Relaxed structures: Fm-3m Au(111) on Pnna SnWO4(100)

8 cells of Au(111) on 1 of SnWO4(100), with [1-21] along [001]; the film is strained by +0.3% and −1.1% in the plane and +0.6% along its normal. The learned potential PET-MAD placed the film on the substrate, for up to three pairs of terminations. DFT then relaxed up to 6 Å on each side of the interface, with the rest of the substrate held and the rest of the film rigid, and the same atoms of each slab alone.

The interface (40 Au, 64 O, 16 Sn and 16 W atoms), relaxed in r2SCAN+rVV10:
136
Lattice="4.9797 0 0 0 11.6671 0 0 0 48" pbc="T T F"
O 0.486 1.613 7.089
O 2.009 4.196 7.088
O 4.96 8.176 7.601
O 2.468 9.309 7.558
W 1.245 2.907 8.019
Sn 4.011 0.006 8.189
Sn 3.47 5.825 8.177
W 1.243 8.745 8.636
O 2.51 2.122 9.015
O 4.956 3.699 9.004
O 1.984 6.969 9.085
O 0.518 10.527 9.094
O 4.588 1.288 10.071
O 2.89 4.541 10.072
O 0.025 8.203 10.415
O 2.483 9.29 10.394
W 3.737 2.914 10.577
Sn 1.376 5.947 11.032
Sn 1.118 11.547 11.031
W 3.736 8.75 11.541
O 2.514 2.351 11.747
O 4.966 3.478 11.741
O 2.995 7.033 11.907
O 4.471 10.469 11.906
O 0.492 1.216 13.027
O 1.998 4.617 13.027
O 4.978 8.193 13.175
O 2.491 9.308 13.175
W 1.245 2.917 13.368
Sn 3.877 0 13.865
Sn 3.593 5.833 13.865
W 1.245 8.75 14.363
O 2.491 2.359 14.556
O 4.978 3.474 14.556
O 1.998 7.05 14.703
O 0.492 10.451 14.703
O 4.487 1.216 15.809
O 2.982 4.617 15.809
O 0.001 8.193 15.957
O 2.489 9.308 15.957
W 3.735 2.917 16.15
Sn 1.103 0 16.647
Sn 1.387 5.833 16.647
W 3.735 8.75 17.145
O 2.489 2.359 17.337
O 0.001 3.474 17.337
O 2.982 7.05 17.485
O 4.487 10.451 17.485
O 0.492 1.216 18.591
O 1.998 4.617 18.591
O 4.978 8.193 18.739
O 2.491 9.308 18.739
W 1.245 2.917 18.931
Sn 3.877 0 19.429
Sn 3.593 5.833 19.429
W 1.245 8.75 19.926
O 2.491 2.359 20.119
O 4.978 3.474 20.119
O 1.998 7.05 20.267
O 0.492 10.451 20.267
O 4.487 1.216 21.373
O 2.982 4.617 21.373
O 0.001 8.193 21.52
O 2.489 9.308 21.52
W 3.735 2.917 21.713
Sn 1.103 0 22.211
Sn 1.387 5.833 22.211
W 3.735 8.75 22.708
O 2.489 2.359 22.901
O 0.001 3.474 22.901
O 2.982 7.05 23.049
O 4.487 10.451 23.049
O 1.96 4.682 24.14
O 0.537 1.221 24.24
O 2.381 9.364 24.231
O 0.006 8.096 24.305
W 1.243 2.947 24.505
Sn 3.639 5.815 24.884
Sn 3.86 0.139 25.171
O 2.634 2.461 25.547
W 1.257 8.712 25.474
O 0.09 3.465 25.782
O 2.225 7.164 25.855
O 4.943 10.047 26.075
O 2.415 9.768 26.818
O 4.481 1.216 27.038
O 3.099 4.788 27.032
O 0.355 7.934 27.187
W 3.635 3.034 27.287
W 3.905 9.115 27.64
Sn 1.661 6.229 28.082
O 2.224 2.382 28.169
O 3.088 7.749 28.517
O 4.768 3.229 28.648
Sn 0.653 1.14 28.813
O 4.363 10.248 28.866
Au 1.611 5.832 31.026
Au 4.094 1.46 31.216
Au 4.104 4.383 31.17
Au 4.099 7.236 31.195
Au 1.576 8.708 31.221
Au 1.645 11.63 31.172
Au 1.639 2.965 31.256
Au 4.072 10.145 31.296
Au 3.291 -0.001 33.583
Au 0.809 1.451 33.595
Au 3.311 2.91 33.598
Au 0.794 4.384 33.576
Au 3.266 5.81 33.565
Au 0.794 7.258 33.574
Au 3.289 8.717 33.604
Au 0.814 10.206 33.584
Au 2.461 1.453 35.948
Au 4.951 2.911 35.948
Au 2.461 4.37 35.948
Au 4.951 5.828 35.948
Au 2.461 7.286 35.948
Au 4.951 8.745 35.948
Au 2.461 10.203 35.948
Au 4.951 11.662 35.948
Au 4.126 1.448 38.334
Au 1.636 2.906 38.334
Au 4.126 4.365 38.334
Au 1.636 5.823 38.334
Au 4.126 7.282 38.334
Au 1.636 8.74 38.334
Au 4.126 10.198 38.334
Au 1.636 11.657 38.334
Au 0.81 1.449 40.778
Au 3.3 2.907 40.778
Au 0.81 4.366 40.778
Au 3.3 5.824 40.778
Au 0.81 7.282 40.778
Au 3.3 8.741 40.778
Au 0.81 10.199 40.778
Au 3.3 11.658 40.778

The slab of Pnna SnWO4(100) alone (64 O, 16 Sn and 16 W atoms), relaxed in r2SCAN+rVV10:
96
Lattice="4.9797 0 0 0 11.6671 0 0 0 35.84" pbc="T T F"
O 0.486 1.613 6.989
O 2.009 4.196 6.988
O 4.96 8.176 7.502
O 2.468 9.309 7.459
W 1.245 2.907 7.919
Sn 4.011 0.006 8.089
Sn 3.47 5.825 8.078
W 1.243 8.745 8.536
O 2.51 2.122 8.915
O 4.956 3.699 8.904
O 1.984 6.969 8.985
O 0.518 10.527 8.994
O 4.588 1.288 9.971
O 2.89 4.541 9.972
O 0.025 8.203 10.316
O 2.483 9.29 10.294
W 3.737 2.914 10.478
Sn 1.376 5.947 10.932
Sn 1.118 11.547 10.932
W 3.736 8.75 11.441
O 2.514 2.351 11.648
O 4.966 3.478 11.641
O 2.995 7.033 11.807
O 4.471 10.469 11.806
O 0.492 1.216 12.927
O 1.998 4.617 12.927
O 4.978 8.193 13.075
O 2.491 9.308 13.075
W 1.245 2.917 13.268
Sn 3.877 0 13.765
Sn 3.593 5.833 13.765
W 1.245 8.75 14.263
O 2.491 2.359 14.456
O 4.978 3.474 14.456
O 1.998 7.05 14.603
O 0.492 10.451 14.603
O 4.487 1.216 15.709
O 2.982 4.617 15.709
O 0.001 8.193 15.857
O 2.489 9.308 15.857
W 3.735 2.917 16.05
Sn 1.103 0 16.547
Sn 1.387 5.833 16.547
W 3.735 8.75 17.045
O 2.489 2.359 17.238
O 0.001 3.474 17.238
O 2.982 7.05 17.385
O 4.487 10.451 17.385
O 0.492 1.216 18.491
O 1.998 4.617 18.491
O 4.978 8.193 18.639
O 2.491 9.308 18.639
W 1.245 2.917 18.832
Sn 3.877 0 19.329
Sn 3.593 5.833 19.329
W 1.245 8.75 19.826
O 2.491 2.359 20.02
O 4.978 3.474 20.02
O 1.998 7.05 20.167
O 0.492 10.451 20.167
O 4.487 1.216 21.273
O 2.982 4.617 21.273
O 0.001 8.193 21.421
O 2.489 9.308 21.421
W 3.735 2.917 21.614
Sn 1.103 0 22.111
Sn 1.387 5.833 22.111
W 3.735 8.75 22.608
O 2.489 2.359 22.801
O 0.001 3.474 22.801
O 2.982 7.05 22.949
O 4.487 10.451 22.949
O 1.964 4.689 24.036
O 0.545 1.223 24.15
O 0.007 8.104 24.208
O 2.385 9.351 24.152
W 1.277 2.938 24.412
Sn 3.656 5.811 24.754
Sn 3.866 0.122 25.066
O 2.702 2.47 25.397
W 1.234 8.738 25.393
O 0.172 3.439 25.743
O 2.209 7.134 25.78
O 4.976 10.063 25.993
O 2.431 9.739 26.754
O 4.495 1.202 26.924
O 3.21 4.763 26.903
O 0.317 7.917 27.064
W 3.69 3.003 27.207
W 3.877 9.05 27.626
Sn 1.662 6.195 27.77
O 2.177 2.391 27.931
O 3.046 7.689 28.469
Sn 0.686 1.116 28.685
O 4.678 3.119 28.684
O 4.354 10.147 28.854

The strained slab of Fm-3m Au(111) alone (40 Au atoms), relaxed in r2SCAN+rVV10:
40
Lattice="4.9797 0 0 0 11.6671 0 0 0 23.04" pbc="T T F"
Au 4.059 1.448 6.794
Au 1.569 2.906 6.794
Au 4.059 4.364 6.793
Au 1.569 5.822 6.793
Au 4.059 7.28 6.794
Au 1.569 8.739 6.794
Au 4.059 10.198 6.795
Au 1.569 11.656 6.795
Au 0.764 1.445 9.172
Au 3.253 2.904 9.172
Au 0.763 4.362 9.172
Au 3.253 5.82 9.172
Au 0.763 7.278 9.172
Au 3.254 8.736 9.172
Au 0.764 10.195 9.172
Au 3.254 11.654 9.172
Au 2.438 1.443 11.527
Au 4.928 2.901 11.527
Au 2.438 4.359 11.527
Au 4.928 5.818 11.527
Au 2.438 7.276 11.527
Au 4.928 8.735 11.527
Au 2.438 10.193 11.527
Au 4.928 11.651 11.527
Au 4.103 1.438 13.913
Au 1.613 2.896 13.913
Au 4.103 4.354 13.913
Au 1.613 5.813 13.913
Au 4.103 7.271 13.913
Au 1.613 8.73 13.913
Au 4.103 10.188 13.913
Au 1.613 11.646 13.913
Au 0.787 1.439 16.357
Au 3.277 2.897 16.357
Au 0.787 4.355 16.357
Au 3.277 5.814 16.357
Au 0.787 7.272 16.357
Au 3.277 8.731 16.357
Au 0.787 10.189 16.357
Au 3.277 11.647 16.357
